Relaxed crystal structures

Ag2TcCl6 (P-31m), relaxed in r2SCAN+rVV10:
{"group": "P-31m", "cell": {"a": 6.309, "c": 5.832}, "sites": [["Tc", "1a", 0, 0, 0], ["Ag", "2d", "1/3", "2/3", 0.5], ["Cl", "6k", 0.3098, 0, 0.2296]]}

TcCl4 (Fdd2), relaxed in r2SCAN+rVV10:
{"group": "Fdd2", "cell": {"a": 10.962, "b": 11.514, "c": 7.217}, "sites": [["Tc", "8a", 0, 0, 0], ["Cl", "16b", 0.1378, 0.1617, -0.0201], ["Cl", "16b", 0.1171, 0.9103, 0.2066]]}

MoTcCl7 (P1), relaxed in r2SCAN+rVV10:
{"group": "P1", "cell": {"a": 5.803, "b": 6.007, "c": 6.212, "alpha": 99.04, "beta": 98.22, "gamma": 103.25}, "sites": [["Mo", "1a", 0.004, 0.987, 0.979], ["Tc", "1a", 0.5083, 0.2491, 0.1155], ["Cl", "1a", 0.3251, 0.895, 0.2023], ["Cl", "1a", 0.6229, 0.0404, 0.792], ["Cl", "1a", 0.1947, 0.3437, 0.8921], ["Cl", "1a", 0.7556, 0.6096, 0.044], ["Cl", "1a", 0.8779, 0.1945, 0.3072], ["Cl", "1a", 0.0493, 0.7812, 0.648], ["Cl", "1a", 0.4554, 0.4493, 0.4354]]}

TcCl3 (P-62m), relaxed in r2SCAN+rVV10:
{"group": "P-62m", "cell": {"a": 6.071, "c": 5.827}, "sites": [["Tc", "2e", 0, 0, 0.2291], ["Cl", "3f", 0.3226, 0, 0], ["Cl", "3g", 0.7036, 0, 0.5]]}

TcI2Cl2 (P2/c), relaxed in r2SCAN:
{"group": "P2/c", "cell": {"a": 6.97, "b": 7.567, "c": 6.851, "beta": 106.98}, "sites": [["Tc", "2e", 0, 0.1472, 0.25], ["I", "4g", 0.2312, 0.1246, 0.9885], ["Cl", "4g", 0.2149, 0.3514, 0.4402]]}

TcI2Cl2 (P2/c), relaxed in r2SCAN:
{"group": "P2/c", "cell": {"a": 6.519, "b": 8.359, "c": 6.166, "beta": 101.42}, "sites": [["Tc", "2e", 0, 0.1244, 0.25], ["Cl", "4g", 0.2072, 0.0963, 0.9723], ["I", "4g", 0.2547, 0.3375, 0.4612]]}

TcI2Cl2 (P2/c), relaxed in r2SCAN+rVV10:
{"group": "P2/c", "cell": {"a": 6.246, "b": 8.166, "c": 6.091, "beta": 100.67}, "sites": [["Tc", "2e", 0, 0.1267, 0.25], ["Cl", "4g", 0.218, 0.0979, 0.9692], ["I", "4g", 0.26, 0.3454, 0.4638]]}
